Relaxed point defects in KSc3S5 (Pnma)

Each is one defect in a periodic cell, named by the atoms that it adds and removes. Nearby atoms may have rearranged, and its site needn't be the most stable one. Unless it was free, the lattice is the bulk crystal's, which may come from another functional.

S in place of one K atom (K11S61Sc36, charge -1), relaxed in r2SCAN+rVV10:
108
Lattice="11.2041 0 0 0 11.2455 0 0 0 19.6013" pbc="T T T"
Sc 1.75 2.814 0.402
Sc 1.781 6.562 0.411
Sc 1.749 10.303 0.405
S 8.241 2.893 0.568
S 8.243 10.223 0.57
S 8.242 6.563 0.746
S 0.069 0.937 1.495
S 0.11 4.688 1.49
S 0.105 8.429 1.491
S 3.112 2.797 2.433
K 5.818 4.418 2.431
S 3.182 6.557 2.434
K 5.817 8.705 2.433
S 3.115 10.323 2.435
Sc 9.703 2.716 2.826
Sc 9.805 6.558 2.846
Sc 9.702 10.406 2.826
S 7.854 0.939 2.915
Sc 1.819 4.678 3.633
Sc 1.82 8.44 3.631
Sc 1.84 0.937 3.678
S 8.609 4.657 3.904
S 8.61 8.461 3.899
S 9.082 0.935 4.559
S 0.396 2.838 4.571
S 0.377 6.56 4.582
S 0.398 10.281 4.57
S 6.018 6.56 5.191
S 6.026 2.787 5.265
S 6.026 10.335 5.266
S 3.016 0.938 5.907
S 3.041 4.692 5.858
S 3.041 8.43 5.856
Sc 7.448 4.683 6.121
Sc 7.45 8.438 6.117
Sc 7.321 0.939 6.359
Sc 4.211 2.828 6.931
Sc 4.241 6.562 6.911
Sc 4.211 10.293 6.933
K 0.215 4.686 7.268
K 0.217 8.432 7.271
K 0.241 0.937 7.361
S 8.762 2.831 7.439
S 8.767 6.561 7.366
S 8.76 10.289 7.44
S 5.728 4.691 8.303
S 5.734 8.43 8.302
S 5.699 0.938 8.372
S 2.626 2.817 9.039
S 2.638 6.559 9.018
S 2.623 10.306 9.039
Sc 7.373 6.557 9.4
Sc 7.369 2.831 9.456
Sc 7.369 10.292 9.458
Sc 3.781 0.938 10.231
Sc 3.806 4.693 10.212
Sc 3.806 8.428 10.207
S 8.538 0.94 10.611
S 8.54 4.7 10.61
S 8.539 8.418 10.606
S 5.436 2.815 11.346
S 5.442 6.562 11.333
S 5.433 10.304 11.346
S 2.423 0.937 12.277
K 10.982 2.813 12.26
S 2.432 4.688 12.26
K 10.985 6.561 12.251
S 2.434 8.434 12.258
K 10.981 10.308 12.259
Sc 6.945 0.935 12.692
Sc 6.941 4.689 12.689
Sc 6.941 8.431 12.689
Sc 3.754 2.816 13.506
Sc 3.754 6.561 13.496
Sc 3.754 10.305 13.507
S 8.161 2.815 13.694
S 8.165 6.56 13.691
S 8.161 10.304 13.696
S 5.19 0.938 14.435
S 5.19 4.688 14.438
S 5.191 8.433 14.438
S 10.798 0.937 14.946
S 10.815 4.681 14.94
S 10.815 8.439 14.938
S 2.576 2.804 15.691
S 2.572 6.56 15.683
S 2.576 10.315 15.694
Sc 9.365 2.819 15.891
Sc 9.376 6.561 15.878
Sc 9.366 10.301 15.893
Sc 1.338 0.937 16.717
Sc 1.357 4.68 16.709
Sc 1.356 8.438 16.708
S 8.031 0.938 17.072
S 8.044 4.706 17.076
S 8.043 8.415 17.074
K 5.383 2.807 17.212
K 5.383 6.56 17.168
K 5.384 10.315 17.21
S 11.061 2.816 18.033
S 11.089 6.559 18.023
S 11.065 10.305 18.034
S 2.888 0.935 18.803
S 2.927 4.683 18.807
S 2.927 8.439 18.804
Sc 9.386 0.936 19.138
Sc 9.442 4.728 19.137
Sc 9.443 8.392 19.133

S in place of one Sc atom (K12S61Sc35, charge +1), loosely relaxed in r2SCAN+rVV10:
108
Lattice="11.2041 0 0 0 11.2455 0 0 0 19.6013" pbc="T T T"
Sc 1.791 6.545 0.329
Sc 1.791 10.319 0.325
Sc 1.729 2.811 0.387
S 8.118 2.812 0.755
S 8.269 6.555 0.881
S 8.269 10.31 0.879
S 0.215 0.861 1.51
S 0.21 4.759 1.507
S 0.168 8.434 1.522
K 5.876 0.976 2.409
S 3.148 2.809 2.444
K 5.874 4.645 2.411
S 3.228 6.58 2.394
S 3.226 10.286 2.392
K 5.918 8.434 2.47
Sc 9.983 6.567 2.811
Sc 9.982 10.3 2.809
S 9.873 2.81 3.471
Sc 1.91 0.849 3.563
Sc 1.908 4.77 3.56
Sc 1.906 8.433 3.635
S 8.787 8.434 3.936
S 8.774 1.121 3.985
S 8.77 4.501 3.982
S 0.472 6.551 4.617
S 0.472 10.314 4.617
S 0.335 2.81 4.718
S 6.194 6.491 5.121
S 6.194 10.376 5.122
S 6.108 2.809 5.209
S 3.073 0.959 5.792
S 3.072 4.663 5.79
S 3.205 8.433 5.763
Sc 7.569 8.433 6.114
Sc 7.495 0.971 6.266
Sc 7.495 4.649 6.264
Sc 4.334 6.535 6.836
Sc 4.334 10.332 6.836
Sc 4.269 2.812 6.882
K 0.349 8.433 7.305
S 8.859 2.81 7.423
S 8.842 6.557 7.389
S 8.842 10.308 7.389
K 0.323 0.885 7.47
K 0.323 4.734 7.471
S 5.8 8.432 8.21
S 5.784 0.942 8.26
S 5.786 4.679 8.259
S 2.683 2.809 8.948
S 2.722 6.561 8.899
S 2.721 10.306 8.898
Sc 7.406 6.573 9.426
Sc 7.406 10.293 9.424
Sc 7.404 2.81 9.473
Sc 3.835 8.434 10.148
Sc 3.819 0.928 10.17
Sc 3.819 4.691 10.168
S 8.545 0.927 10.626
S 8.546 4.693 10.625
S 8.545 8.434 10.625
S 5.433 2.81 11.292
S 5.437 6.563 11.285
S 5.439 10.303 11.285
S 2.39 8.433 12.147
S 2.383 0.934 12.166
S 2.384 4.687 12.166
K 10.925 2.811 12.343
K 10.927 6.563 12.345
K 10.927 10.304 12.346
Sc 6.907 0.931 12.699
Sc 6.907 4.688 12.699
Sc 6.906 8.432 12.698
Sc 3.679 6.563 13.443
Sc 3.68 10.303 13.441
Sc 3.678 2.81 13.454
S 8.078 2.81 13.757
S 8.079 6.56 13.76
S 8.079 10.304 13.759
S 5.1 0.935 14.387
S 5.1 4.686 14.387
S 5.1 8.433 14.391
S 10.698 0.943 15.007
S 10.698 4.679 15.006
S 10.694 8.433 14.997
S 2.467 2.81 15.632
S 2.46 6.555 15.619
S 2.46 10.311 15.616
Sc 9.263 2.811 15.967
Sc 9.283 6.552 15.963
Sc 9.284 10.315 15.962
Sc 1.29 0.935 16.707
Sc 1.289 4.683 16.706
Sc 1.286 8.434 16.699
K 5.321 2.81 17.111
K 5.3 6.555 17.084
K 5.299 10.312 17.084
S 7.973 0.924 17.204
S 7.971 4.697 17.202
S 7.965 8.434 17.212
S 11.006 2.809 18.109
S 11.02 6.564 18.091
S 11.018 10.303 18.091
S 2.937 8.431 18.748
S 2.928 0.961 18.771
S 2.928 4.661 18.769
Sc 9.389 8.432 19.208
Sc 9.354 0.998 19.271
Sc 9.354 4.623 19.268

S in place of one Sc atom (K12S61Sc35, charge -1), loosely relaxed in r2SCAN+rVV10:
108
Lattice="11.2041 0 0 0 11.2455 0 0 0 19.6013" pbc="T T T"
S 3.055 2.634 0.341
Sc 1.782 6.525 0.338
Sc 1.674 10.259 0.474
S 8.262 2.809 0.818
S 8.236 6.54 0.809
S 8.233 10.306 0.812
S 0.124 4.733 1.538
S 0.124 8.405 1.538
S 0.102 0.841 1.566
K 5.891 4.647 2.442
S 3.191 6.514 2.414
K 5.961 0.843 2.453
S 3.361 2.613 2.469
K 5.849 8.385 2.466
S 3.165 10.24 2.453
Sc 9.936 2.791 2.825
Sc 9.86 6.506 2.864
Sc 9.849 10.298 2.884
Sc 1.793 0.827 3.648
Sc 1.824 4.683 3.581
Sc 1.862 8.375 3.673
S 8.67 8.396 3.946
S 8.716 0.949 3.974
S 8.696 4.628 3.952
S 0.485 2.784 4.583
S 0.442 6.508 4.622
S 0.418 10.23 4.653
S 6.045 2.783 5.18
S 6.043 6.531 5.178
S 6.043 10.287 5.181
S 3.071 0.918 5.83
S 3.091 4.652 5.79
S 3.074 8.409 5.868
Sc 7.474 0.916 6.123
Sc 7.476 4.659 6.114
Sc 7.474 8.409 6.116
Sc 4.255 2.791 6.893
Sc 4.26 6.521 6.895
Sc 4.263 10.295 6.903
K 0.241 0.912 7.286
K 0.259 4.648 7.272
K 0.245 8.394 7.334
S 8.784 2.793 7.383
S 8.782 6.536 7.377
S 8.781 10.287 7.38
S 5.746 0.926 8.282
S 5.747 4.668 8.276
S 5.747 8.422 8.278
S 2.649 2.803 8.981
S 2.649 6.547 8.978
S 2.647 10.303 8.981
Sc 7.376 2.804 9.414
Sc 7.376 6.553 9.409
Sc 7.372 10.301 9.409
Sc 3.797 0.93 10.19
Sc 3.802 4.678 10.183
Sc 3.801 8.429 10.182
S 8.522 0.93 10.615
S 8.518 4.682 10.615
S 8.519 8.431 10.615
S 5.418 2.811 11.32
S 5.425 6.561 11.308
S 5.419 10.311 11.318
S 2.387 0.952 12.225
S 2.392 4.683 12.213
S 2.387 8.458 12.209
K 10.925 2.826 12.32
K 10.95 6.575 12.345
K 10.917 10.322 12.307
Sc 6.911 0.953 12.695
Sc 6.913 4.685 12.7
Sc 6.907 8.444 12.69
Sc 3.694 2.825 13.502
Sc 3.695 6.574 13.458
Sc 3.683 10.332 13.496
S 8.094 6.572 13.745
S 8.091 10.32 13.749
S 8.103 2.817 13.752
S 5.13 0.954 14.42
S 5.123 4.701 14.417
S 5.119 8.457 14.401
S 10.751 0.949 15.001
S 10.744 4.706 14.992
S 10.725 8.476 14.994
S 2.424 6.614 15.563
S 2.517 2.813 15.712
S 2.518 10.389 15.723
Sc 9.323 6.568 15.942
Sc 9.326 2.839 15.985
Sc 9.303 10.34 15.952
Sc 1.317 8.478 16.719
Sc 1.254 1.001 16.786
Sc 1.328 4.713 16.766
K 5.324 6.641 17.053
K 5.391 10.315 17.097
S 7.989 0.953 17.194
K 5.323 2.88 17.21
S 8.002 4.717 17.188
S 8.001 8.449 17.178
S 10.999 2.823 18.047
S 11.014 6.59 18.08
S 11.01 10.319 18.095
S 3.067 5.038 18.567
S 2.887 8.512 18.793
S 3.096 0.768 18.883
Sc 9.441 0.957 19.225
Sc 9.458 4.665 19.223
Sc 9.376 8.424 19.233

S in place of one Sc atom (K12S61Sc35, charge -3), loosely relaxed in r2SCAN+rVV10:
108
Lattice="11.2041 0 0 0 11.2455 0 0 0 19.6013" pbc="T T T"
S 3.365 1.555 0.251
Sc 1.842 6.503 0.359
Sc 2.041 10.631 0.36
S 8.26 2.815 0.836
S 8.251 6.559 0.845
S 8.251 10.313 0.843
S 0.15 8.444 1.543
S 0.118 0.875 1.572
S 0.111 4.752 1.562
K 5.861 0.934 2.403
K 5.877 4.682 2.434
S 3.216 6.57 2.437
K 5.894 8.435 2.475
S 3.234 10.263 2.517
S 3.36 2.827 2.789
Sc 9.956 2.812 2.847
Sc 9.926 6.551 2.897
Sc 9.928 10.324 2.893
Sc 1.922 1.005 3.612
Sc 1.909 4.63 3.595
Sc 1.843 8.427 3.629
S 8.697 0.958 3.96
S 8.702 4.666 3.966
S 8.699 8.438 3.983
S 0.442 2.811 4.64
S 0.473 6.549 4.647
S 0.476 10.315 4.64
S 6.068 2.813 5.217
S 6.066 6.556 5.201
S 6.066 10.316 5.202
S 3.071 0.923 5.905
S 3.066 4.711 5.899
S 3.103 8.435 5.855
Sc 7.498 0.945 6.116
Sc 7.5 4.682 6.117
Sc 7.494 8.438 6.12
Sc 4.25 2.821 6.89
Sc 4.268 6.563 6.905
Sc 4.27 10.309 6.905
K 0.246 0.934 7.25
K 0.262 8.438 7.236
K 0.246 4.691 7.255
S 8.802 2.813 7.419
S 8.794 6.561 7.411
S 8.794 10.312 7.411
S 5.765 0.945 8.297
S 5.767 4.688 8.297
S 5.765 8.437 8.297
S 2.645 2.818 8.977
S 2.65 6.565 8.979
S 2.653 10.311 8.979
Sc 7.378 2.816 9.427
Sc 7.375 6.562 9.423
Sc 7.374 10.318 9.423
Sc 3.802 0.946 10.166
Sc 3.805 4.69 10.166
Sc 3.802 8.435 10.17
S 8.52 4.693 10.649
S 8.523 8.441 10.648
S 8.519 0.939 10.659
S 5.414 2.819 11.319
S 5.414 6.56 11.314
S 5.417 10.314 11.318
S 2.353 0.957 12.168
S 2.356 4.683 12.172
S 2.351 8.431 12.161
K 10.882 2.838 12.365
K 10.899 6.556 12.406
K 10.885 10.298 12.382
Sc 6.884 0.946 12.719
Sc 6.881 4.694 12.713
Sc 6.891 8.429 12.698
Sc 3.636 10.316 13.422
Sc 3.656 2.823 13.46
Sc 3.632 6.551 13.457
S 8.038 2.825 13.783
S 8.049 6.567 13.788
S 8.012 10.3 13.814
S 5.062 0.943 14.393
S 5.076 4.696 14.408
S 5.062 8.42 14.358
S 10.615 0.943 14.925
S 10.687 4.7 15.038
S 10.673 8.44 15.033
S 2.332 10.302 15.492
S 2.401 2.863 15.572
S 2.382 6.586 15.571
Sc 9.272 2.845 16.029
Sc 9.291 6.549 16.01
Sc 9.297 10.316 16.014
Sc 1.182 1.005 16.638
Sc 1.324 4.693 16.837
Sc 1.308 8.455 16.763
K 5.509 10.196 16.827
K 5.226 6.596 17.136
S 7.977 0.937 17.236
K 5.241 2.828 17.222
S 7.951 4.707 17.252
S 8.005 8.423 17.254
S 3.249 0.499 18.033
S 10.988 2.798 18.037
S 11.021 6.576 18.103
S 11.048 10.356 18.096
S 2.999 4.843 18.661
S 2.894 8.48 18.787
Sc 9.462 0.952 19.268
Sc 9.462 4.673 19.275
Sc 9.432 8.443 19.304

S in place of one Sc atom (K12S61Sc35, charge -2, atomic moments summing to 0.6 μB), relaxed in r2SCAN+rVV10:
108
Lattice="11.2041 0 0 0 11.2455 0 0 0 19.6013" pbc="T T T"
S 2.969 1.817 0.207
Sc 1.817 6.497 0.349
Sc 1.862 10.553 0.366
S 8.274 6.561 0.847
S 8.272 2.821 0.85
S 8.254 10.31 0.85
S 0.128 4.737 1.548
S 0.163 8.459 1.527
S 0.07 0.867 1.592
S 3.24 6.565 2.401
S 3.245 10.31 2.407
K 5.936 0.932 2.497
K 5.914 4.693 2.475
K 5.902 8.432 2.493
S 3.405 2.786 2.708
Sc 9.957 2.813 2.86
Sc 9.938 6.537 2.89
Sc 9.913 10.318 2.907
Sc 1.921 0.975 3.608
Sc 1.926 4.651 3.559
Sc 1.89 8.431 3.603
S 8.741 0.962 4.009
S 8.738 4.67 3.992
S 8.729 8.418 3.992
S 0.498 2.82 4.605
S 0.52 6.553 4.605
S 0.512 10.301 4.618
S 6.082 2.813 5.218
S 6.075 6.554 5.196
S 6.073 10.313 5.2
S 3.094 4.696 5.844
S 3.118 8.434 5.826
S 3.079 0.923 5.882
Sc 7.496 0.941 6.14
Sc 7.502 4.684 6.133
Sc 7.497 8.433 6.124
Sc 4.263 2.814 6.889
Sc 4.274 6.558 6.894
Sc 4.274 10.307 6.903
K 0.237 0.934 7.231
K 0.254 4.688 7.224
K 0.264 8.432 7.226
S 8.8 2.813 7.423
S 8.795 6.564 7.413
S 8.792 10.305 7.416
S 5.754 0.94 8.302
S 5.754 4.686 8.297
S 5.758 8.435 8.297
S 2.654 2.818 8.972
S 2.653 6.563 8.968
S 2.651 10.306 8.976
Sc 7.366 2.816 9.43
Sc 7.367 6.558 9.425
Sc 7.365 10.314 9.428
Sc 3.785 0.94 10.173
Sc 3.793 4.691 10.171
Sc 3.79 8.434 10.175
S 8.498 0.94 10.656
S 8.495 4.689 10.656
S 8.495 8.437 10.651
S 5.398 2.816 11.326
S 5.404 6.562 11.32
S 5.401 10.312 11.324
S 2.351 0.945 12.194
S 2.353 4.685 12.189
S 2.349 8.44 12.19
K 10.879 2.834 12.334
K 10.861 10.3 12.327
K 10.895 6.564 12.375
Sc 6.877 0.945 12.716
Sc 6.873 4.69 12.72
Sc 6.876 8.431 12.707
Sc 3.649 10.316 13.445
Sc 3.654 2.824 13.464
Sc 3.642 6.552 13.459
S 8.042 2.818 13.785
S 8.045 6.566 13.791
S 8.011 10.306 13.823
S 5.066 0.952 14.405
S 5.072 4.692 14.421
S 5.061 8.421 14.382
S 10.656 0.941 14.94
S 10.707 4.692 15.023
S 10.689 8.448 15.019
S 2.436 2.82 15.626
S 2.396 6.576 15.585
S 2.416 10.322 15.598
Sc 9.273 2.848 16.013
Sc 9.299 6.543 15.986
Sc 9.298 10.311 15.995
Sc 1.18 0.983 16.651
Sc 1.319 4.68 16.819
Sc 1.303 8.442 16.752
K 5.536 10.221 16.842
S 7.977 0.943 17.224
K 5.257 2.857 17.179
S 7.971 4.707 17.238
K 5.218 6.602 17.15
S 8.022 8.42 17.234
S 10.98 2.79 18.031
S 11.013 6.573 18.095
S 11.033 10.357 18.091
S 3.272 0.493 18.249
S 3.001 4.84 18.664
S 2.858 8.471 18.789
Sc 9.444 0.958 19.262
Sc 9.468 4.673 19.265
Sc 9.427 8.44 19.293

K in place of one S atom (K13S59Sc36, charge +1), relaxed in r2SCAN+rVV10:
108
Lattice="11.2041 0 0 0 11.2455 0 0 0 19.6013" pbc="T T T"
K 5.269 0.996 0.007
Sc 1.64 2.842 0.321
Sc 1.809 6.559 0.282
Sc 1.645 10.276 0.321
S 8.222 2.796 0.932
S 8.289 6.558 0.927
S 8.225 10.319 0.932
S 0.159 0.936 1.501
S 0.178 4.687 1.492
S 0.18 8.429 1.491
S 3.323 2.754 2.169
S 3.325 10.366 2.168
S 3.309 6.559 2.253
K 5.991 4.704 2.644
K 5.99 8.417 2.637
Sc 9.969 2.799 2.925
Sc 9.96 6.558 2.937
Sc 9.969 10.318 2.925
K 5.895 0.931 3.086
Sc 2.017 0.935 3.54
Sc 2.041 4.686 3.54
Sc 2.041 8.431 3.538
S 8.878 0.935 4.108
S 8.879 4.678 4.081
S 8.877 8.438 4.078
S 0.659 2.812 4.528
S 0.66 6.559 4.525
S 0.659 10.304 4.529
S 6.28 2.838 5.311
S 6.261 6.558 5.255
S 6.28 10.276 5.313
S 3.322 0.936 5.672
S 3.288 4.679 5.695
S 3.287 8.438 5.694
Sc 7.667 0.934 6.3
Sc 7.659 4.703 6.266
Sc 7.66 8.412 6.266
Sc 4.378 2.813 6.877
Sc 4.382 6.56 6.858
Sc 4.377 10.305 6.876
K 0.404 0.937 7.186
K 0.399 4.686 7.197
K 0.401 8.432 7.199
S 8.923 2.817 7.559
S 8.923 6.558 7.558
S 8.923 10.298 7.56
S 5.798 0.934 8.305
S 5.8 4.693 8.301
S 5.799 8.424 8.301
S 2.674 2.806 8.845
S 2.677 6.557 8.84
S 2.675 10.312 8.848
Sc 7.366 2.815 9.488
Sc 7.365 6.559 9.492
Sc 7.366 10.3 9.49
Sc 3.749 0.938 10.124
Sc 3.752 4.683 10.107
Sc 3.752 8.432 10.106
S 8.443 0.936 10.746
S 8.448 4.684 10.745
S 8.45 8.433 10.746
S 5.32 2.812 11.305
S 5.319 6.558 11.294
S 5.317 10.305 11.304
S 2.216 0.936 12.083
S 2.212 4.673 12.061
S 2.213 8.445 12.062
K 10.723 2.806 12.323
K 10.745 6.559 12.319
K 10.725 10.309 12.323
Sc 6.756 0.934 12.72
Sc 6.76 4.685 12.72
Sc 6.76 8.43 12.72
Sc 3.47 6.56 13.329
Sc 3.473 2.815 13.366
Sc 3.474 10.302 13.369
S 7.846 2.809 13.896
S 7.889 6.558 13.854
S 7.848 10.307 13.895
S 4.88 0.935 14.316
S 4.874 4.719 14.304
S 4.875 8.401 14.308
S 10.542 0.935 15.014
S 10.573 4.668 14.995
S 10.572 8.447 14.995
S 2.316 6.558 15.558
S 2.387 2.763 15.655
S 2.384 10.352 15.654
Sc 9.182 2.822 16.01
Sc 9.185 6.557 15.984
Sc 9.181 10.293 16.009
K 5.397 2.928 16.629
Sc 1.121 0.935 16.705
Sc 1.201 4.674 16.66
Sc 1.2 8.44 16.661
K 5.381 10.189 16.658
K 5.172 6.558 17.031
S 7.833 0.936 17.315
S 7.897 4.706 17.281
S 7.897 8.411 17.279
S 10.921 2.804 18.08
S 10.968 6.557 18.087
S 10.924 10.312 18.081
S 2.88 4.629 18.67
S 2.879 8.485 18.669
Sc 9.354 0.934 19.287
Sc 9.363 4.679 19.269
Sc 9.363 8.437 19.268

K in place of one S atom (K13S59Sc36, charge +3), relaxed in r2SCAN+rVV10:
108
Lattice="11.2041 0 0 0 11.2455 0 0 0 19.6013" pbc="T T T"
Sc 1.788 6.583 0.187
Sc 1.789 10.286 0.19
Sc 1.796 2.81 0.263
S 8.248 2.81 0.883
S 8.368 6.539 0.997
S 8.367 10.33 0.998
S 0.285 0.97 1.537
S 0.287 4.654 1.536
S 0.272 8.433 1.478
S 3.458 6.649 2.103
S 3.46 10.219 2.105
S 3.204 2.811 2.376
K 6.1 0.942 2.578
Sc 9.904 2.813 2.649
K 6.101 4.68 2.576
K 6.151 8.434 2.585
Sc 10.087 6.547 2.938
Sc 10.087 10.321 2.938
Sc 2.277 0.661 3.364
Sc 2.279 4.961 3.365
Sc 2.119 8.434 3.483
S 9.034 8.434 4.098
S 9.271 1.067 4.211
S 9.273 4.556 4.214
S 0.798 6.556 4.511
S 0.797 10.311 4.511
S 6.393 2.811 5.19
S 6.38 6.508 5.17
S 6.379 10.359 5.171
S 3.248 1.005 5.626
S 3.251 4.619 5.627
S 3.44 8.435 5.588
K 0.545 2.815 6.044
Sc 7.755 0.938 6.241
Sc 7.755 4.683 6.242
Sc 7.703 8.434 6.21
Sc 4.448 6.522 6.748
Sc 4.447 10.349 6.748
Sc 4.492 2.812 6.779
K 0.489 8.435 7.059
S 8.966 6.574 7.528
S 8.965 10.294 7.53
S 9.024 2.81 7.6
S 5.88 0.949 8.224
S 5.878 4.673 8.224
S 5.871 8.434 8.205
S 2.784 6.558 8.739
S 2.783 10.309 8.74
S 2.722 2.812 8.75
K 0.052 0.667 9.056
K 0.052 4.959 9.058
Sc 7.409 2.812 9.498
Sc 7.404 6.576 9.47
Sc 7.403 10.29 9.473
Sc 3.837 0.938 10.035
Sc 3.838 4.685 10.037
Sc 3.826 8.433 10.036
S 8.496 0.932 10.749
S 8.495 8.432 10.734
S 8.497 4.692 10.751
S 5.366 2.811 11.256
S 5.368 6.557 11.256
S 5.365 10.311 11.256
S 2.228 0.927 11.93
S 2.227 4.696 11.931
S 2.259 8.435 11.959
K 10.8 2.811 12.606
K 10.795 6.602 12.567
K 10.793 10.266 12.566
Sc 6.767 0.931 12.726
Sc 6.766 4.689 12.726
Sc 6.773 8.434 12.71
Sc 3.499 2.811 13.273
Sc 3.515 6.571 13.284
Sc 3.514 10.298 13.285
S 7.849 2.81 13.878
S 7.853 6.562 13.876
S 7.853 10.305 13.877
S 4.862 0.942 14.29
S 4.861 4.681 14.291
S 4.881 8.434 14.3
S 10.46 0.931 15.067
S 10.461 4.692 15.068
S 10.457 8.434 15.068
S 2.234 2.811 15.434
S 2.242 6.549 15.443
S 2.241 10.318 15.445
Sc 9.082 2.812 16.039
Sc 9.069 6.566 16.043
Sc 9.07 10.303 16.045
Sc 1.171 0.945 16.612
Sc 1.171 4.677 16.613
Sc 1.18 8.432 16.586
K 5.138 2.811 16.927
K 5.154 6.559 16.935
K 5.155 10.308 16.934
S 7.82 0.936 17.348
S 7.822 4.688 17.349
S 7.841 8.434 17.379
S 10.949 2.811 18.103
S 10.953 6.557 18.091
S 10.956 10.311 18.091
S 2.875 0.942 18.611
S 2.876 4.679 18.612
S 2.883 8.436 18.563
Sc 9.39 0.897 19.215
Sc 9.39 4.723 19.218
Sc 9.389 8.436 19.301

K in place of one S atom (K13S59Sc36, charge +2, atomic moments summing to 0.4 μB), relaxed in r2SCAN+rVV10:
108
Lattice="11.2041 0 0 0 11.2455 0 0 0 19.6013" pbc="T T T"
K 5.428 0.983 0.012
Sc 1.813 6.558 0.283
Sc 1.615 2.917 0.364
Sc 1.617 10.199 0.364
S 8.235 2.796 0.919
S 8.29 6.559 0.925
S 8.234 10.321 0.918
S 0.187 0.935 1.475
S 0.177 4.701 1.495
S 0.176 8.415 1.495
S 3.309 2.75 2.157
S 3.309 10.368 2.157
S 3.295 6.559 2.261
K 5.983 4.706 2.656
K 5.983 8.415 2.651
Sc 9.946 2.805 2.95
Sc 9.946 10.313 2.948
Sc 9.946 6.559 2.959
K 5.843 0.932 3.133
Sc 2.005 0.935 3.558
Sc 2.041 4.694 3.57
Sc 2.041 8.424 3.569
S 8.86 0.936 4.1
S 8.867 4.68 4.085
S 8.866 8.437 4.082
S 0.648 2.814 4.534
S 0.649 6.559 4.542
S 0.647 10.303 4.535
S 6.283 2.842 5.326
S 6.264 6.558 5.268
S 6.283 10.272 5.327
S 3.326 0.936 5.67
S 3.289 4.678 5.707
S 3.289 8.439 5.706
Sc 7.66 0.934 6.319
Sc 7.655 4.706 6.291
Sc 7.656 8.41 6.291
Sc 4.379 2.811 6.889
Sc 4.386 6.56 6.872
Sc 4.378 10.307 6.889
K 0.406 0.937 7.204
K 0.401 4.684 7.224
K 0.402 8.434 7.225
S 8.923 2.815 7.569
S 8.928 6.558 7.571
S 8.924 10.3 7.57
S 5.798 0.935 8.314
S 5.8 4.691 8.312
S 5.8 8.426 8.313
S 2.675 6.558 8.849
S 2.671 2.805 8.854
S 2.672 10.312 8.856
Sc 7.368 2.814 9.498
Sc 7.368 6.559 9.501
Sc 7.368 10.302 9.499
Sc 3.743 0.937 10.127
Sc 3.746 4.683 10.11
Sc 3.746 8.433 10.109
S 8.442 0.936 10.756
S 8.446 4.684 10.754
S 8.446 8.433 10.755
S 5.314 2.812 11.31
S 5.316 6.559 11.298
S 5.313 10.305 11.31
S 2.209 0.936 12.089
S 2.205 4.673 12.066
S 2.206 8.446 12.067
K 10.72 2.814 12.27
K 10.74 6.559 12.297
K 10.721 10.302 12.271
Sc 6.746 0.934 12.711
Sc 6.751 4.692 12.713
Sc 6.751 8.424 12.714
Sc 3.467 6.56 13.321
Sc 3.473 2.815 13.356
Sc 3.474 10.301 13.357
S 7.836 2.812 13.889
S 7.885 6.558 13.856
S 7.838 10.304 13.889
S 4.875 0.935 14.312
S 4.866 4.718 14.302
S 4.868 8.401 14.306
S 10.524 0.935 14.938
S 10.59 4.662 14.974
S 10.59 8.454 14.974
S 2.325 6.558 15.564
S 2.402 2.754 15.67
S 2.399 10.362 15.669
Sc 9.173 2.836 15.971
Sc 9.21 6.558 15.955
Sc 9.172 10.28 15.972
Sc 1.063 0.935 16.588
K 5.42 2.928 16.607
K 5.409 10.187 16.63
Sc 1.206 4.675 16.652
Sc 1.205 8.439 16.653
K 5.197 6.558 17
S 7.859 0.937 17.29
S 7.922 4.706 17.262
S 7.922 8.41 17.261
S 10.948 2.784 18.069
S 10.97 6.558 18.08
S 10.95 10.334 18.069
S 2.88 4.623 18.672
S 2.879 8.491 18.671
Sc 9.368 0.935 19.272
Sc 9.356 4.69 19.264
Sc 9.356 8.427 19.263
